Relaxed structures from a DFT study of these cases:
- interstitial Al in Ti2CN (I41/amd)
- Al on N's site in Ti2CN (I41/amd)
- Al on Ti's site in Ti2CN (I41/amd)
- Al on C's site in Ti2CN (I41/amd)
- Al migration by the interstitial mechanism in Ti2CN (I41/amd)
- Al migration by the vacancy mechanism in Ti2CN (I41/amd)

They can include metastable forms and reference structures, such as a clean host or a free molecule. Learned potentials proposed many of the starting structures, and made any amorphous part.

The perfect supercell (32 C, 32 N and 64 Ti atoms), relaxed in r2SCAN:
128
Lattice="-8.5433 -8.5433 0 8.5433 -8.5433 0 0 8.5433 8.582" pbc="T T T"
Ti -0.004 -14.951 0.022
C -0.004 -12.815 0
C 4.268 -12.815 0
Ti -4.276 -10.68 0.022
Ti -0.004 -10.679 0.022
Ti 4.268 -10.679 0.022
C -4.276 -8.544 0
C -0.004 -8.544 0
C 4.268 -8.544 0
C 8.539 -8.544 0
Ti -4.276 -6.408 0.022
Ti -0.004 -6.408 0.022
Ti 4.268 -6.408 0.022
C -0.004 -4.272 0
C 4.268 -4.272 0
Ti -0.004 -2.136 0.022
Ti -0.004 -12.815 2.122
N 2.132 -12.815 2.147
C -0.004 -10.679 2.144
C 4.268 -10.679 2.144
Ti -4.276 -8.544 2.122
N -2.14 -8.544 2.147
Ti -0.004 -8.544 2.122
N 2.132 -8.544 2.147
Ti 4.268 -8.544 2.122
N 6.404 -8.544 2.147
C -4.276 -6.408 2.144
C -0.004 -6.408 2.144
C 4.268 -6.408 2.144
C 8.54 -6.408 2.144
Ti -4.276 -4.272 2.122
N -2.14 -4.272 2.147
Ti -0.004 -4.272 2.122
N 2.132 -4.272 2.147
Ti 4.268 -4.272 2.122
N 6.404 -4.272 2.147
C -0.004 -2.136 2.144
C 4.268 -2.136 2.144
Ti -0.004 0 2.122
N 2.132 0 2.147
Ti -2.14 -10.679 2.167
Ti 2.132 -10.679 2.167
Ti -6.411 -6.408 2.167
Ti -2.14 -6.408 2.167
Ti 2.132 -6.408 2.167
Ti 6.404 -6.408 2.167
Ti -2.14 -2.136 2.167
Ti 2.132 -2.136 2.167
Ti -0.004 -10.68 4.267
C 2.132 -10.679 4.291
Ti -2.14 -8.544 4.313
N -0.004 -8.544 4.288
Ti 2.132 -8.544 4.313
N 4.268 -8.544 4.288
Ti -4.276 -6.408 4.267
C -2.14 -6.408 4.291
Ti -0.004 -6.408 4.267
C 2.132 -6.408 4.291
Ti 4.268 -6.408 4.267
C 6.404 -6.408 4.291
Ti -6.411 -4.272 4.313
N -4.275 -4.272 4.288
Ti -2.14 -4.272 4.313
N -0.004 -4.272 4.288
Ti 2.132 -4.272 4.313
N 4.268 -4.272 4.288
Ti 6.404 -4.272 4.313
N 8.54 -4.272 4.288
Ti -4.276 -2.136 4.267
C -2.14 -2.136 4.291
Ti -0.004 -2.136 4.267
C 2.132 -2.136 4.291
Ti 4.268 -2.136 4.267
C 6.404 -2.136 4.291
Ti -2.14 0 4.313
N -0.004 0 4.288
Ti 2.132 0 4.313
N 4.268 0 4.288
Ti -0.004 2.136 4.267
C 2.132 2.136 4.291
C 2.132 -8.544 6.435
Ti -2.14 -6.408 6.413
N -0.004 -6.408 6.438
Ti 2.132 -6.408 6.413
N 4.268 -6.408 6.438
C -2.14 -4.272 6.435
C 2.132 -4.272 6.435
C 6.404 -4.272 6.435
Ti -6.411 -2.136 6.413
N -4.276 -2.136 6.438
Ti -2.14 -2.136 6.413
N -0.004 -2.136 6.438
Ti 2.132 -2.136 6.413
N 4.268 -2.136 6.438
Ti 6.404 -2.136 6.413
N 8.539 -2.136 6.438
C -2.14 0 6.435
C 2.132 0 6.435
C 6.404 0 6.435
Ti -2.14 2.136 6.413
N -0.004 2.136 6.438
Ti 2.132 2.136 6.413
N 4.268 2.136 6.438
C 2.132 4.271 6.435
Ti -0.004 -8.544 6.458
Ti -4.276 -4.272 6.459
Ti -0.004 -4.272 6.458
Ti 4.268 -4.272 6.459
Ti -4.275 0 6.459
Ti -0.004 0 6.459
Ti 4.268 0 6.459
Ti -0.004 4.271 6.458
N 2.132 -6.408 8.579
Ti -2.14 -4.272 8.558
Ti 2.132 -4.272 8.558
N -2.14 -2.136 8.579
N 2.132 -2.136 8.579
N 6.404 -2.136 8.579
Ti -6.411 0 8.558
Ti -2.14 0 8.559
Ti 2.132 0 8.558
Ti 6.404 0 8.558
N -2.14 2.136 8.579
N 2.132 2.136 8.579
N 6.404 2.136 8.579
Ti -2.14 4.271 8.558
Ti 2.132 4.271 8.558
N 2.132 6.407 8.579
